Relaxed structures: ZnPS3 on GeSe

In the stack, the two sheets are strained by up to about 3% to share a cell.

The stack (Ge28P16S48Se28Zn16), relaxed in r2SCAN+rVV10:
136
Lattice="11.8847 0 0 -5.4707 20.5113 0 0 0 23.1817" pbc="T T F"
Ge 0.283 2.765 7.009
Ge 6.225 2.765 7.009
Ge 3.746 5.688 6.998
Ge 9.688 5.688 6.998
Ge 1.271 8.623 6.982
Ge 7.214 8.623 6.982
Ge -1.208 11.551 7.012
Ge 4.735 11.551 7.012
Ge -3.685 14.48 6.999
Ge 2.257 14.48 6.999
Ge -0.224 17.41 7.004
Ge 5.718 17.41 7.004
Ge -2.707 20.342 7.004
Ge 3.235 20.342 7.004
Se 0.205 0.181 7.129
Se 6.148 0.181 7.129
Se 3.669 3.107 7.114
Se 9.611 3.107 7.114
Se 1.189 6.039 7.099
Se 7.132 6.039 7.099
Se -1.286 8.97 7.125
Se 4.656 8.97 7.125
Se 2.177 11.898 7.093
Se 8.119 11.898 7.093
Se -0.299 14.829 7.113
Se 5.643 14.829 7.113
Se -2.78 17.757 7.123
Se 3.163 17.757 7.123
Se 1.68 8.965 9.442
Se 7.622 8.965 9.442
Se 3.168 0.169 9.465
Se 9.11 0.169 9.465
Se 0.688 3.114 9.472
Se 6.63 3.114 9.472
Se 4.146 6.025 9.462
Se 10.088 6.025 9.463
Se -0.792 11.902 9.481
Se 5.151 11.902 9.481
Se -3.272 14.816 9.469
Se 2.67 14.816 9.469
Se 0.186 17.76 9.473
Se 6.128 17.76 9.473
Ge 3.25 2.757 9.577
Ge 9.192 2.757 9.577
Ge 0.773 5.701 9.563
Ge 6.716 5.701 9.563
Ge -1.706 8.615 9.585
Ge 4.237 8.615 9.585
Ge 1.777 11.558 9.554
Ge 7.719 11.558 9.554
Ge -0.709 14.486 9.58
Ge 5.233 14.486 9.58
Ge -3.199 17.411 9.585
Ge 2.744 17.411 9.585
Ge 0.258 20.343 9.585
Ge 6.201 20.343 9.585
S 4.295 0.179 12.979
S 10.237 0.179 12.979
S 1.327 1.856 12.984
S 7.269 1.856 12.984
S 4.366 3.597 12.973
S 10.309 3.597 12.973
S 1.443 5.298 12.988
S 7.385 5.298 12.988
S -1.531 6.992 12.995
S 4.412 6.992 12.995
S 1.498 8.717 12.992
S 7.44 8.717 12.992
S -1.422 10.431 12.983
S 4.52 10.431 12.983
S 1.545 12.114 12.993
S 7.488 12.114 12.993
S -1.367 13.84 12.981
S 4.576 13.84 12.981
S 1.664 15.569 12.978
S 7.606 15.569 12.978
S -1.3 17.234 12.977
S 4.643 17.234 12.977
S -4.202 18.976 12.967
S 1.74 18.976 12.967
P 0.316 0.17 13.479
P 6.258 0.17 13.48
P 3.406 5.297 13.483
P 9.349 5.297 13.483
P 0.538 10.424 13.491
P 6.48 10.424 13.491
P -2.315 15.555 13.484
P 3.627 15.555 13.484
Zn 3.335 1.864 14.59
Zn 9.277 1.864 14.59
Zn 0.373 3.585 14.588
Zn 6.316 3.585 14.588
Zn 0.482 6.997 14.599
Zn 6.424 6.997 14.599
Zn 3.463 8.717 14.589
Zn 9.405 8.717 14.589
Zn -2.369 12.119 14.595
Zn 3.573 12.119 14.595
Zn 0.608 13.845 14.59
Zn 6.55 13.845 14.59
Zn 0.72 17.248 14.581
Zn 6.663 17.248 14.581
Zn -2.245 18.968 14.577
Zn 3.697 18.968 14.577
P 0.311 0.159 15.67
P 6.254 0.159 15.67
P 3.401 5.288 15.674
P 9.343 5.288 15.674
P 0.542 10.417 15.68
P 6.485 10.417 15.68
P -2.31 15.544 15.674
P 3.633 15.544 15.674
S 2.271 0.149 16.183
S 8.213 0.149 16.183
S 5.303 1.864 16.189
S 11.245 1.864 16.189
S 2.394 3.602 16.175
S 8.336 3.602 16.175
S -0.581 5.281 16.186
S 5.361 5.281 16.186
S 2.448 6.991 16.193
S 8.391 6.991 16.193
S -0.464 8.732 16.183
S 5.478 8.732 16.183
S 2.505 10.411 16.185
S 8.447 10.411 16.185
S -0.407 12.122 16.196
S 5.536 12.122 16.196
S -3.318 13.859 16.176
S 2.625 13.859 16.176
S -0.349 15.535 16.182
S 5.593 15.535 16.182
S -3.258 17.249 16.191
S 2.685 17.249 16.191
S -0.226 18.985 16.171
S 5.716 18.985 16.171
